Relaxed structures: P21/c HfO2(11-1) on P42/mnm SnO2(110)

1 cell of HfO2(11-1) on 2 of SnO2(110), with [101] along [001]; the film is strained by +3.4% and −4.5% in the plane and +0.9% along its normal. The learned potential PET-MAD placed the film on the substrate, for up to three pairs of terminations. DFT then relaxed up to 6 Å on each side of the interface, with the rest of the substrate held and the rest of the film rigid, and the same atoms of each slab alone.

The interface (24 Hf, 96 O and 24 Sn atoms), relaxed in r2SCAN+rVV10:
144
Lattice="-6.4097 0 0 -3.2048 -6.7203 0 0 0 51.84" pbc="T T F"
O -3.206 0 6.62
O -0.001 0 6.62
O -8.012 -4.609 7.793
O -4.807 -4.609 7.793
O -4.808 -2.12 7.791
O -1.603 -2.12 7.791
Sn -4.808 -0.004 7.785
Sn -1.603 -0.004 7.785
Sn -6.411 -3.365 8.056
Sn -3.206 -3.365 8.056
O -6.408 -0.004 9.233
O -3.203 -0.004 9.233
O -6.41 -3.361 10.049
O -3.205 -3.361 10.049
O -8.012 -5.407 11.326
O -4.807 -5.407 11.326
O -4.807 -1.317 11.327
O -1.603 -1.317 11.327
Sn -6.41 -0.002 11.279
Sn -3.205 -0.002 11.279
Sn -8.012 -3.362 11.369
Sn -4.808 -3.362 11.369
O -6.41 -3.36 12.625
O -3.205 -3.36 12.625
O -3.205 0 13.373
O 0 0 13.373
O -8.012 -4.666 14.679
O -4.807 -4.666 14.679
Sn -6.41 -3.36 14.679
Sn -3.205 -3.36 14.679
O -4.807 -2.054 14.679
O -1.602 -2.054 14.679
Sn -4.807 0 14.679
Sn -1.602 0 14.679
O -3.205 0 15.986
O 0 0 15.986
O -6.41 -3.36 16.733
O -3.205 -3.36 16.733
O -8.012 -5.414 18.04
O -4.807 -5.414 18.04
Sn -4.807 -3.36 18.04
Sn -1.602 -3.36 18.04
O -4.807 -1.306 18.04
O -1.602 -1.306 18.04
Sn -3.205 0 18.04
Sn 0 0 18.04
O -6.41 -3.36 19.346
O -3.205 -3.36 19.346
O -3.205 0 20.094
O 0 0 20.094
Sn -8.009 -6.714 21.393
Sn -4.81 -6.708 21.406
O -8.006 -4.661 21.368
O -4.813 -4.657 21.376
Sn -6.413 -3.354 21.387
Sn -3.201 -3.363 21.392
O -4.807 -2.052 21.421
O -1.603 -2.043 21.399
O -6.421 -6.696 22.716
O -3.193 -6.654 22.699
O -6.433 -3.389 23.432
O -3.185 -3.43 23.43
Sn -3.234 -6.683 24.748
O -4.841 -5.393 24.729
Sn -4.825 -3.331 24.704
O -4.84 -1.266 24.719
O -1.566 -1.315 24.657
Sn -7.999 -3.372 24.768
Sn -3.171 -0.054 24.784
O -7.981 -5.436 24.992
O -3.236 -3.12 25.952
O -6.38 -3.34 26.063
O -3.396 -6.567 26.783
O -3.022 -0.22 26.884
Hf -8.053 -6.396 27.79
O -8.182 -4.3 27.762
O -5.008 -1.813 27.914
Hf -3.233 -2.838 28
O -4.524 -4.394 28.193
Hf -6.356 -3.424 28.178
Hf -4.741 -6.468 28.404
O -1.409 -1.889 28.639
O -6.532 -5.599 29.061
O -9.285 -6.399 29.362
O -3.471 -2.429 30.041
O -6.168 -3.193 30.345
O -1.757 -0.07 30.627
Hf -1.614 -2.284 30.903
O -8.271 -4.399 31.046
Hf -6.407 -5.304 31.182
Hf -3.087 -6.017 31.381
O -4.412 -0.21 31.53
Hf -4.706 -2.289 31.648
O -4.516 -4.527 31.91
O -6.561 -1.352 32.164
O -2.816 -2.234 32.536
O -6.63 -4.869 33.197
O -2.873 -5.742 33.578
O -4.935 -2.553 33.803
Hf -4.733 -4.8 34.074
O -1.808 -0.169 34.192
Hf -6.343 -1.061 34.362
Hf -3.025 -1.796 34.535
O -7.56 -2.688 34.708
Hf -7.838 -4.774 34.823
O -4.433 -0.304 35.091
O -3.289 -3.833 35.321
O -5.94 -4.71 35.702
O -6.549 -0.624 36.363
O -2.792 -1.498 36.743
O -8.059 -5.028 36.968
Hf -4.652 -0.556 37.239
O -4.931 -2.644 37.357
Hf -3.057 -3.537 37.528
Hf -6.149 -4.272 37.701
O -4.274 -5.164 37.874
Hf -1.348 -0.53 37.988
O -7.557 -2.78 38.257
O -6.413 -6.308 38.486
O -5.859 -0.465 38.867
O -3.263 -3.1 39.528
O -5.916 -3.974 39.909
O -1.574 -0.807 40.138
Hf -7.787 -3.048 40.397
O -8.079 -5.119 40.51
Hf -6.2 -6.039 40.699
Hf -6.094 -0.013 40.892
O -4.214 -0.943 41.045
Hf -4.479 -3.053 41.157
O -4.32 -5.286 41.438
O -6.35 -2.103 41.669
O -2.576 -2.919 42.073
O -6.476 -5.593 42.696
O -9.123 -6.536 43.048
O -4.745 -3.368 43.257
Hf -4.573 -5.558 43.721
Hf -6.118 -1.844 43.74
Hf -2.866 -2.6 44.045
O -1.581 -0.946 43.965
Hf -7.592 -5.552 44.332
O -7.342 -3.36 44.369
O -4.392 -1.177 44.662
O -3.039 -4.598 44.767
O -5.867 -5.513 45.222

The strained slab of P21/c HfO2(11-1) alone (24 Hf and 48 O atoms), relaxed in r2SCAN+rVV10:
72
Lattice="-6.4097 0 0 -3.2048 -6.7203 0 0 0 32" pbc="T T F"
O -3.403 -6.496 6.824
O -3.019 -0.705 7.274
O -8.081 -4.139 7.391
Hf -8.082 -6.465 7.713
O -5.131 -1.941 7.679
Hf -3.204 -2.702 7.993
O -4.483 -4.355 8.092
Hf -4.69 -6.469 8.314
Hf -6.355 -3.455 8.301
O -1.325 -1.943 8.783
O -6.554 -5.491 8.996
O -9.203 -6.454 9.348
O -3.495 -2.377 9.966
O -6.13 -3.198 10.37
O -1.745 -0.026 10.611
Hf -1.589 -2.25 10.886
O -8.268 -4.363 10.98
Hf -6.386 -5.3 11.144
Hf -3.072 -5.984 11.339
O -4.395 -0.185 11.532
Hf -4.692 -2.257 11.635
O -4.497 -4.5 11.89
O -6.548 -1.333 12.132
O -2.813 -2.211 12.505
O -6.627 -4.846 13.166
O -2.87 -5.72 13.546
O -4.932 -2.53 13.772
Hf -4.729 -4.777 14.043
O -1.804 -0.146 14.161
Hf -6.34 -1.038 14.331
Hf -3.022 -1.774 14.504
O -7.557 -2.666 14.677
Hf -7.835 -4.752 14.792
O -4.429 -0.281 15.06
O -3.286 -3.81 15.29
O -5.937 -4.687 15.671
O -6.546 -0.601 16.332
O -2.789 -1.475 16.712
O -8.055 -5.005 16.937
Hf -4.648 -0.533 17.209
O -4.928 -2.622 17.326
Hf -3.054 -3.514 17.497
Hf -6.146 -4.249 17.67
O -4.271 -5.141 17.843
Hf -1.344 -0.507 17.957
O -7.553 -2.757 18.226
O -6.41 -6.285 18.455
O -5.856 -0.443 18.836
O -3.26 -3.077 19.497
O -5.913 -3.951 19.878
O -1.57 -0.784 20.107
Hf -7.783 -3.025 20.366
O -8.075 -5.096 20.479
Hf -6.197 -6.016 20.668
Hf -9.295 -6.71 20.861
O -4.211 -0.92 21.014
Hf -4.475 -3.03 21.125
O -4.317 -5.263 21.407
O -6.347 -2.081 21.638
O -2.573 -2.896 22.043
O -6.472 -5.57 22.665
O -9.12 -6.513 23.017
O -4.741 -3.345 23.226
Hf -4.569 -5.535 23.69
Hf -6.114 -1.821 23.709
O -1.577 -0.923 23.934
Hf -2.863 -2.577 24.014
Hf -7.589 -5.529 24.301
O -7.339 -3.337 24.338
O -4.389 -1.154 24.631
O -3.035 -4.575 24.736
O -5.863 -5.49 25.191
